Relaxed structures: P-3m1 MgCl2(0001) on C2/m As2Te3(001)

11 cells of MgCl2(0001) on 4 of As2Te3(001), with [5-4-10] along [130]; the film is strained by −0.8% and −4.6% in the plane and +3.1% along its normal. The learned potential PET-MAD placed the film on the substrate, for up to three pairs of terminations. DFT then relaxed up to 6 Å on each side of the interface, with the rest of the substrate held and the rest of the film rigid, and the same atoms of each slab alone.

The interface (48 As, 88 Cl, 44 Mg and 72 Te atoms), relaxed in r2SCAN+rVV10:
252
Lattice="-6.0325 7.3267 0 -10.0541 -7.3267 0 0 0 67.2" pbc="T T F"
As -12.05 -0.349 7.519
As -8.029 -0.349 7.519
As -4.007 -0.349 7.519
As -6.018 6.978 7.519
Te -10.051 -5.224 8.366
Te -12.062 2.103 8.366
Te -8.04 2.103 8.366
Te -4.019 2.103 8.366
Te -14.062 -1.419 8.956
Te -10.04 -1.419 8.956
Te -6.018 -1.419 8.956
Te -1.997 -1.419 8.956
As -14.079 1.299 10.335
As -10.057 1.299 10.335
As -6.036 1.299 10.335
As -2.014 1.299 10.335
Te -12.064 -3.521 11.432
Te -8.043 -3.521 11.432
Te -10.053 3.805 11.432
Te -6.032 3.805 11.432
Te -10.056 -7.03 12.088
Te -12.066 0.297 12.088
Te -8.045 0.297 12.088
Te -4.023 0.297 12.088
As -10.054 -4.503 13.184
As -12.065 2.824 13.184
As -8.043 2.824 13.184
As -4.022 2.824 13.184
Te -14.076 -1.884 14.644
Te -10.054 -1.884 14.644
Te -6.032 -1.884 14.644
Te -8.043 5.442 14.644
Te -8.043 -5.407 15.115
Te -10.054 1.92 15.115
Te -6.032 1.92 15.115
Te -2.011 1.92 15.115
As -12.065 -2.974 16.142
As -8.043 -2.974 16.142
As -10.054 4.353 16.142
As -6.032 4.353 16.142
As -10.054 -6.782 17.395
As -12.065 0.545 17.395
As -8.043 0.545 17.395
As -4.022 0.545 17.395
Te -10.054 -4.349 18.422
Te -6.032 -4.349 18.422
Te -8.043 2.978 18.422
Te -4.022 2.978 18.422
Te -14.076 -0.545 18.893
Te -10.054 -0.545 18.893
Te -6.032 -0.545 18.893
Te -2.011 -0.545 18.893
As -8.043 -5.253 20.353
As -10.054 2.074 20.353
As -6.032 2.073 20.353
As -2.011 2.074 20.353
Te -12.065 -2.721 21.439
Te -8.043 -2.721 21.439
Te -4.022 -2.721 21.439
Te -6.032 4.606 21.439
Te -10.054 -6.225 22.088
Te -12.065 1.102 22.088
Te -8.043 1.101 22.088
Te -4.022 1.101 22.088
As -10.054 -3.693 23.174
As -6.032 -3.693 23.174
As -8.043 3.634 23.174
As -4.022 3.634 23.174
Te -14.076 -1.075 24.633
Te -10.054 -1.075 24.633
Te -6.032 -1.075 24.633
Te -2.011 -1.075 24.633
Te -12.065 -4.597 25.105
Te -8.043 -4.597 25.105
Te -10.054 2.729 25.105
Te -6.033 2.729 25.105
As -12.065 -2.164 26.131
As -8.043 -2.164 26.131
As -4.022 -2.164 26.131
As -6.033 5.162 26.131
As -10.054 -5.972 27.385
As -12.065 1.354 27.385
As -8.043 1.355 27.385
As -4.022 1.354 27.385
Te -10.054 -3.539 28.412
Te -6.032 -3.539 28.412
Te -8.043 3.788 28.412
Te -4.022 3.788 28.412
Te -14.076 0.265 28.883
Te -10.054 0.265 28.883
Te -6.032 0.265 28.883
Te -2.011 0.265 28.883
As -12.065 -4.444 30.343
As -8.043 -4.444 30.343
As -10.054 2.883 30.343
As -6.032 2.883 30.343
Te -12.06 -1.936 31.459
Te -8.044 -1.939 31.469
Te -4.027 -1.939 31.466
Te -6.033 5.391 31.457
Te -10.06 -5.442 32.065
Te -12.065 1.879 32.061
Te -8.038 1.881 32.062
Te -4.022 1.887 32.065
As -10.06 -2.965 33.196
As -6.035 -2.976 33.195
As -8.045 4.357 33.185
As -4.026 4.367 33.185
Te -2.022 -0.251 34.444
Te -14.087 -0.234 34.406
Te -10.046 -0.244 34.43
Te -6.021 -0.26 34.467
Te -10.047 3.557 35.14
Te -6.026 3.592 35.148
Te -12.069 -3.712 35.174
Te -8.049 -3.749 35.164
As -8.053 -1.275 35.937
As -4.008 -1.304 35.941
As -12.083 -1.228 35.916
As -6.029 6.069 35.916
Cl -9.515 -5.425 39.017
Cl -10.765 -2.094 39.05
Cl -14.261 -1.428 39.041
Cl -12.067 1.247 39.032
Cl -2.948 2.571 39.044
Cl -7.305 -2.749 39.077
Cl -1.686 -0.75 39.068
Cl -5.162 -0.07 39.096
Cl -8.608 0.596 39.077
Cl -6.426 3.251 39.076
Cl -9.889 3.924 39.087
Mg -7.618 -4.764 40.442
Mg -11.087 -4.099 40.436
Mg -12.361 -0.758 40.44
Mg -15.846 -0.089 40.439
Mg -5.427 -2.083 40.503
Mg -8.889 -1.421 40.477
Mg -3.244 0.587 40.479
Mg -6.719 1.258 40.5
Mg -10.186 1.912 40.473
Mg -4.51 3.904 40.459
Mg -7.99 4.578 40.49
Cl -12.655 -2.76 41.848
Cl -13.943 0.565 41.844
Cl -5.731 -4.102 41.88
Cl -9.192 -3.44 41.856
Cl -3.528 -1.414 41.897
Cl -7.009 -0.756 41.9
Cl -10.479 -0.098 41.868
Cl -1.324 1.24 41.858
Cl -4.806 1.919 41.889
Cl -8.291 2.579 41.898
Cl -6.077 5.247 41.866
Cl -9.454 -5.443 44.989
Cl -7.261 -2.779 44.989
Cl -10.734 -2.113 44.989
Cl -14.207 -1.447 44.989
Cl -1.594 -0.781 44.989
Cl -5.067 -0.115 44.989
Cl -8.54 0.551 44.989
Cl -12.014 1.218 44.989
Cl -2.873 2.55 44.989
Cl -6.347 3.216 44.989
Cl -9.82 3.882 44.989
Mg -7.556 -4.782 46.395
Mg -11.029 -4.116 46.395
Mg -5.362 -2.118 46.395
Mg -8.835 -1.452 46.395
Mg -12.309 -0.786 46.395
Mg -15.782 -0.12 46.395
Mg -3.169 0.546 46.395
Mg -6.642 1.212 46.395
Mg -10.115 1.879 46.395
Mg -4.448 3.877 46.395
Mg -7.921 4.543 46.395
Cl -5.656 -4.12 47.8
Cl -9.129 -3.453 47.8
Cl -12.603 -2.787 47.8
Cl -3.462 -1.455 47.8
Cl -6.936 -0.789 47.8
Cl -10.409 -0.123 47.8
Cl -13.882 0.543 47.8
Cl -1.269 1.209 47.8
Cl -4.742 1.875 47.8
Cl -8.215 2.541 47.8
Cl -6.022 5.205 47.8
Cl -9.454 -5.443 51.017
Cl -7.261 -2.779 51.017
Cl -10.734 -2.113 51.017
Cl -14.207 -1.447 51.017
Cl -1.594 -0.781 51.017
Cl -5.067 -0.115 51.017
Cl -8.54 0.551 51.017
Cl -12.014 1.218 51.017
Cl -2.873 2.55 51.017
Cl -6.347 3.216 51.017
Cl -9.82 3.882 51.017
Mg -7.556 -4.782 52.423
Mg -11.029 -4.116 52.423
Mg -5.362 -2.118 52.423
Mg -8.835 -1.452 52.423
Mg -12.309 -0.786 52.423
Mg -15.782 -0.12 52.423
Mg -3.169 0.546 52.423
Mg -6.642 1.212 52.423
Mg -10.115 1.879 52.423
Mg -4.448 3.877 52.423
Mg -7.921 4.543 52.423
Cl -5.656 -4.12 53.828
Cl -9.129 -3.453 53.828
Cl -12.603 -2.787 53.828
Cl -3.462 -1.455 53.828
Cl -6.936 -0.789 53.828
Cl -10.409 -0.123 53.828
Cl -13.882 0.543 53.828
Cl -1.269 1.209 53.828
Cl -4.742 1.875 53.828
Cl -8.215 2.541 53.828
Cl -6.022 5.205 53.828
Cl -9.401 -5.476 56.929
Cl -7.207 -2.811 56.929
Cl -10.68 -2.145 56.929
Cl -14.153 -1.479 56.929
Cl -1.54 -0.813 56.929
Cl -5.013 -0.147 56.929
Cl -8.487 0.519 56.929
Cl -11.96 1.185 56.929
Cl -2.82 2.517 56.929
Cl -6.293 3.183 56.929
Cl -9.766 3.849 56.929
Mg -7.5 -4.816 58.331
Mg -10.973 -4.15 58.331
Mg -5.306 -2.151 58.331
Mg -8.779 -1.485 58.331
Mg -12.252 -0.819 58.331
Mg -15.726 -0.153 58.331
Mg -3.112 0.513 58.331
Mg -6.586 1.179 58.331
Mg -10.059 1.845 58.331
Mg -4.392 3.843 58.331
Mg -7.865 4.509 58.331
Cl -9.074 -3.486 59.742
Cl -12.547 -2.819 59.742
Cl -3.407 -1.487 59.742
Cl -6.88 -0.821 59.742
Cl -10.353 -0.155 59.742
Cl -13.826 0.511 59.742
Cl -1.213 1.177 59.742
Cl -4.686 1.843 59.742
Cl -8.16 2.509 59.742
Cl -11.633 3.175 59.742
Cl -5.966 5.173 59.742

The strained slab of P-3m1 MgCl2(0001) alone (88 Cl and 44 Mg atoms), relaxed in r2SCAN+rVV10:
132
Lattice="-6.0325 7.3267 0 -10.0541 -7.3267 0 0 0 34.56" pbc="T T F"
Cl -9.523 -5.417 6.957
Cl -7.329 -2.752 6.956
Cl -10.802 -2.087 6.954
Cl -14.276 -1.42 6.951
Cl -1.665 -0.754 6.95
Cl -5.137 -0.089 6.953
Cl -8.61 0.577 6.955
Cl -12.083 1.245 6.953
Cl -2.943 2.576 6.952
Cl -6.417 3.241 6.953
Cl -9.89 3.908 6.954
Mg -7.624 -4.753 8.368
Mg -11.1 -4.085 8.368
Mg -5.431 -2.088 8.366
Mg -8.904 -1.423 8.367
Mg -12.378 -0.756 8.363
Mg -15.852 -0.088 8.359
Mg -3.238 0.576 8.362
Mg -6.711 1.242 8.366
Mg -10.185 1.908 8.364
Mg -4.519 3.906 8.361
Mg -7.992 4.573 8.365
Cl -5.725 -4.093 9.767
Cl -9.198 -3.428 9.769
Cl -12.671 -2.761 9.765
Cl -3.531 -1.427 9.767
Cl -7.003 -0.762 9.769
Cl -10.478 -0.096 9.766
Cl -13.95 0.568 9.766
Cl -1.338 1.234 9.765
Cl -4.81 1.902 9.765
Cl -8.284 2.569 9.765
Cl -6.09 5.233 9.763
Cl -9.46 -5.437 12.857
Cl -7.266 -2.773 12.857
Cl -10.74 -2.107 12.857
Cl -14.213 -1.441 12.857
Cl -1.599 -0.775 12.857
Cl -5.073 -0.109 12.857
Cl -8.546 0.557 12.857
Cl -12.019 1.223 12.857
Cl -2.879 2.555 12.857
Cl -6.352 3.222 12.857
Cl -9.825 3.888 12.857
Mg -7.561 -4.776 14.262
Mg -11.035 -4.11 14.262
Mg -5.368 -2.112 14.262
Mg -8.841 -1.446 14.262
Mg -12.314 -0.78 14.262
Mg -15.787 -0.114 14.262
Mg -3.174 0.552 14.262
Mg -6.647 1.218 14.262
Mg -10.121 1.884 14.262
Mg -4.454 3.883 14.262
Mg -7.927 4.549 14.262
Cl -5.662 -4.114 15.667
Cl -9.135 -3.448 15.667
Cl -12.608 -2.781 15.667
Cl -3.468 -1.449 15.667
Cl -6.941 -0.783 15.667
Cl -10.415 -0.117 15.667
Cl -13.888 0.549 15.667
Cl -1.274 1.215 15.667
Cl -4.748 1.881 15.667
Cl -8.221 2.547 15.667
Cl -6.027 5.211 15.667
Cl -9.46 -5.437 18.884
Cl -7.266 -2.773 18.884
Cl -10.74 -2.107 18.884
Cl -14.213 -1.441 18.884
Cl -1.599 -0.775 18.884
Cl -5.073 -0.109 18.884
Cl -8.546 0.557 18.884
Cl -12.019 1.223 18.884
Cl -2.879 2.555 18.884
Cl -6.352 3.222 18.884
Cl -9.825 3.888 18.884
Mg -7.561 -4.776 20.29
Mg -11.035 -4.11 20.29
Mg -5.368 -2.112 20.29
Mg -8.841 -1.446 20.29
Mg -12.314 -0.78 20.29
Mg -15.787 -0.114 20.29
Mg -3.174 0.552 20.29
Mg -6.647 1.218 20.29
Mg -10.121 1.884 20.29
Mg -4.454 3.883 20.29
Mg -7.927 4.549 20.29
Cl -5.662 -4.114 21.695
Cl -9.135 -3.448 21.695
Cl -12.608 -2.781 21.695
Cl -3.468 -1.449 21.695
Cl -6.941 -0.783 21.695
Cl -10.415 -0.117 21.695
Cl -13.888 0.549 21.695
Cl -1.274 1.215 21.695
Cl -4.748 1.881 21.695
Cl -8.221 2.547 21.695
Cl -6.027 5.211 21.695
Cl -9.406 -5.47 24.796
Cl -7.213 -2.805 24.796
Cl -10.686 -2.139 24.796
Cl -14.159 -1.473 24.796
Cl -1.546 -0.807 24.796
Cl -5.019 -0.141 24.796
Cl -8.492 0.525 24.796
Cl -11.966 1.191 24.796
Cl -2.825 2.523 24.796
Cl -6.299 3.189 24.796
Cl -9.772 3.855 24.796
Mg -7.505 -4.81 26.198
Mg -10.978 -4.144 26.198
Mg -5.312 -2.145 26.198
Mg -8.785 -1.479 26.198
Mg -12.258 -0.813 26.198
Mg -15.731 -0.147 26.198
Mg -3.118 0.519 26.198
Mg -6.591 1.185 26.198
Mg -10.065 1.851 26.198
Mg -4.398 3.849 26.198
Mg -7.871 4.515 26.198
Cl -9.079 -3.48 27.61
Cl -12.553 -2.813 27.61
Cl -3.412 -1.481 27.61
Cl -6.886 -0.815 27.61
Cl -10.359 -0.149 27.61
Cl -13.832 0.517 27.61
Cl -1.219 1.183 27.61
Cl -4.692 1.849 27.61
Cl -8.165 2.515 27.61
Cl -11.639 3.181 27.61
Cl -5.972 5.179 27.61
